Relaxed surfaces of Co2N (Pnnm)

Miller indices refer to the conventional cell with roughly a = 4.6 Å, b = 4.3 Å, c = 2.8 Å. A slab's termination, or an adsorbate's site, needn't be the most stable one. Unless it was free, the lattice is the bulk crystal's, which may come from another functional.

A (011) slab with H added as an adsorbate (32 Co, 1 H and 16 N atoms), relaxed in RPBE with the first 28 atoms held:
49
Lattice="5.1825 0 0 0 9.1282 0 0 0 22.4579" pbc="T T F"
Co 5.157 0.793 6.073
Co 2.565 1.489 6.073
Co 5.157 5.357 6.073
Co 2.565 6.054 6.073
N 4.18 2.291 6.363
N 1.589 4.555 6.363
N 4.18 6.855 6.363
N 1.589 9.119 6.363
Co 0.624 3.091 7.014
Co 3.215 3.755 7.014
Co 0.624 7.655 7.014
Co 3.215 8.319 7.014
Co 1.497 0.754 8.201
Co 4.088 1.528 8.201
Co 1.497 5.318 8.201
Co 4.088 6.092 8.201
N 3.133 0.004 8.788
N 0.542 2.278 8.788
N 3.133 4.568 8.788
N 0.542 6.843 8.788
Co 2.154 3.071 9.418
Co 4.745 3.776 9.418
Co 2.154 7.635 9.418
Co 4.745 8.34 9.418
Co 3.067 0.789 10.539
Co 0.475 1.494 10.539
Co 3.067 5.353 10.539
Co 0.475 6.058 10.539
N 4.68 -0.001 11.176
N 2.089 2.282 11.171
N 4.681 4.563 11.17
N 2.083 6.854 11.165
Co 3.724 3.04 11.756
Co 1.13 3.802 11.759
Co 3.708 7.623 11.773
Co 1.122 8.356 11.789
Co 4.637 0.852 12.915
Co 2.034 1.467 12.948
Co 4.619 5.395 12.929
Co 1.998 6.038 12.918
N 3.609 6.811 13.537
N 3.639 2.295 13.594
N 1.044 4.585 13.601
N 1.087 9.123 13.577
Co 0.058 3.103 13.899
Co 2.654 3.785 13.885
Co 5.125 7.761 14.02
Co 2.67 8.303 13.986
H 4.052 8.695 14.857

A (011) slab with H added as an adsorbate (32 Co, 1 H and 16 N atoms), relaxed in RPBE with the first 28 atoms held:
49
Lattice="5.1825 0 0 0 9.1282 0 0 0 22.4579" pbc="T T F"
Co 5.157 0.793 6.073
Co 2.565 1.489 6.073
Co 5.157 5.357 6.073
Co 2.565 6.054 6.073
N 4.18 2.291 6.363
N 1.589 4.555 6.363
N 4.18 6.855 6.363
N 1.589 9.119 6.363
Co 0.624 3.091 7.014
Co 3.215 3.755 7.014
Co 0.624 7.655 7.014
Co 3.215 8.319 7.014
Co 1.497 0.754 8.201
Co 4.088 1.528 8.201
Co 1.497 5.318 8.201
Co 4.088 6.092 8.201
N 3.133 0.004 8.788
N 0.542 2.278 8.788
N 3.133 4.568 8.788
N 0.542 6.843 8.788
Co 2.154 3.071 9.418
Co 4.745 3.776 9.418
Co 2.154 7.635 9.418
Co 4.745 8.34 9.418
Co 3.067 0.789 10.539
Co 0.475 1.494 10.539
Co 3.067 5.353 10.539
Co 0.475 6.058 10.539
N 2.08 2.278 11.157
N 4.679 4.59 11.205
N 2.068 6.843 11.195
N 4.664 9.125 11.175
Co 1.116 3.783 11.656
Co 3.71 3.062 11.756
Co 3.702 7.611 11.757
Co 1.119 8.39 11.763
Co 4.569 0.858 12.943
Co 1.979 5.993 12.933
Co 1.972 1.497 12.958
Co 4.612 5.45 12.955
N 1.012 0.038 13.596
N 3.633 2.355 13.574
N 3.571 6.836 13.628
Co 0.052 3.202 13.785
Co 2.465 3.75 13.803
Co 5.173 7.7 13.87
Co 2.616 8.347 13.88
N 0.935 4.838 14.21
H 0.809 5.204 15.163

A (011) slab with N added as an adsorbate (32 Co and 17 N atoms), relaxed in RPBE with the first 28 atoms held:
49
Lattice="5.1825 0 0 0 9.1282 0 0 0 22.4579" pbc="T T F"
Co 5.157 0.793 6.073
Co 2.565 1.489 6.073
Co 5.157 5.357 6.073
Co 2.565 6.054 6.073
N 4.18 2.291 6.363
N 1.589 4.555 6.363
N 4.18 6.855 6.363
N 1.589 9.119 6.363
Co 0.624 3.091 7.014
Co 3.215 3.755 7.014
Co 0.624 7.655 7.014
Co 3.215 8.319 7.014
Co 1.497 0.754 8.201
Co 4.088 1.528 8.201
Co 1.497 5.318 8.201
Co 4.088 6.092 8.201
N 3.133 0.004 8.788
N 0.542 2.278 8.788
N 3.133 4.568 8.788
N 0.542 6.843 8.788
Co 2.154 3.071 9.418
Co 4.745 3.776 9.418
Co 2.154 7.635 9.418
Co 4.745 8.34 9.418
Co 3.067 0.789 10.539
Co 0.475 1.494 10.539
Co 3.067 5.353 10.539
Co 0.475 6.058 10.539
N 2.106 2.291 11.091
N 4.676 4.536 11.148
N 4.694 0.008 11.199
N 2.098 6.868 11.159
Co 3.673 3.012 11.839
Co 1.111 3.734 11.78
Co 3.728 7.609 11.768
Co 1.138 8.376 11.791
Co 4.572 5.279 12.906
Co 2.052 5.974 12.868
Co 4.631 0.771 12.961
N 1.036 4.633 13.471
N 3.733 2.265 13.592
N 3.653 6.739 13.583
N 1.042 9.011 13.677
Co 0.065 7.521 13.865
Co 2.08 1.365 13.981
Co 2.622 8.153 13.965
Co 0.124 3.084 14.06
Co 2.493 3.642 14.113
N 1.435 2.518 15.103

A (011) slab with N added as an adsorbate (32 Co and 17 N atoms), relaxed in RPBE with the first 28 atoms held:
49
Lattice="5.1825 0 0 0 9.1282 0 0 0 22.4579" pbc="T T F"
Co 5.157 0.793 6.073
Co 2.565 1.489 6.073
Co 5.157 5.357 6.073
Co 2.565 6.054 6.073
N 4.18 2.291 6.363
N 1.589 4.555 6.363
N 4.18 6.855 6.363
N 1.589 9.119 6.363
Co 0.624 3.091 7.014
Co 3.215 3.755 7.014
Co 0.624 7.655 7.014
Co 3.215 8.319 7.014
Co 1.497 0.754 8.201
Co 4.088 1.528 8.201
Co 1.497 5.318 8.201
Co 4.088 6.092 8.201
N 3.133 0.004 8.788
N 0.542 2.278 8.788
N 3.133 4.568 8.788
N 0.542 6.843 8.788
Co 2.154 3.071 9.418
Co 4.745 3.776 9.418
Co 2.154 7.635 9.418
Co 4.745 8.34 9.418
Co 3.067 0.789 10.539
Co 0.475 1.494 10.539
Co 3.067 5.353 10.539
Co 0.475 6.058 10.539
N 2.087 2.277 11.175
N 4.687 4.558 11.157
N 2.079 6.854 11.156
N 4.688 9.126 11.169
Co 3.723 3.043 11.749
Co 1.128 3.799 11.76
Co 3.689 7.639 11.809
Co 1.09 8.301 11.877
Co 4.67 0.884 12.869
Co 2.065 1.423 12.936
Co 4.657 5.406 12.92
Co 2.016 6.044 12.916
N 3.621 6.77 13.467
N 1.029 0.03 13.615
N 3.645 2.297 13.572
N 1.058 4.575 13.595
Co 0.055 3.11 13.904
Co 2.659 3.781 13.88
Co 2.601 8.286 14.14
Co 4.924 7.922 14.253
N 3.778 8.58 15.323

A (011) slab (32 Co and 16 N atoms), relaxed in RPBE with the first 28 atoms held:
48
Lattice="5.1825 0 0 0 9.1282 0 0 0 22.4579" pbc="T T F"
Co 5.157 0.793 6.073
Co 2.565 1.489 6.073
Co 5.157 5.357 6.073
Co 2.565 6.054 6.073
N 4.18 2.291 6.363
N 1.589 4.555 6.363
N 4.18 6.855 6.363
N 1.589 9.119 6.363
Co 0.624 3.091 7.014
Co 3.215 3.755 7.014
Co 0.624 7.655 7.014
Co 3.215 8.319 7.014
Co 1.497 0.754 8.201
Co 4.088 1.528 8.201
Co 1.497 5.318 8.201
Co 4.088 6.092 8.201
N 3.133 0.004 8.788
N 0.542 2.278 8.788
N 3.133 4.568 8.788
N 0.542 6.843 8.788
Co 2.154 3.071 9.418
Co 4.745 3.776 9.418
Co 2.154 7.635 9.418
Co 4.745 8.34 9.418
Co 3.067 0.789 10.539
Co 0.475 1.494 10.539
Co 3.067 5.353 10.539
Co 0.475 6.058 10.539
N 2.087 2.285 11.171
N 4.678 4.562 11.171
N 2.087 6.849 11.17
N 4.678 9.126 11.17
Co 3.723 3.037 11.756
Co 1.131 3.809 11.757
Co 3.724 7.601 11.756
Co 1.132 8.374 11.756
Co 4.595 0.809 12.943
Co 2.004 1.475 12.944
Co 4.595 5.373 12.944
Co 2.004 6.039 12.944
N 1.039 0.009 13.594
N 3.63 2.274 13.595
N 1.038 4.574 13.596
N 3.63 6.839 13.595
Co 0.063 3.074 13.885
Co 2.654 3.775 13.883
Co 0.064 7.638 13.883
Co 2.655 8.339 13.883
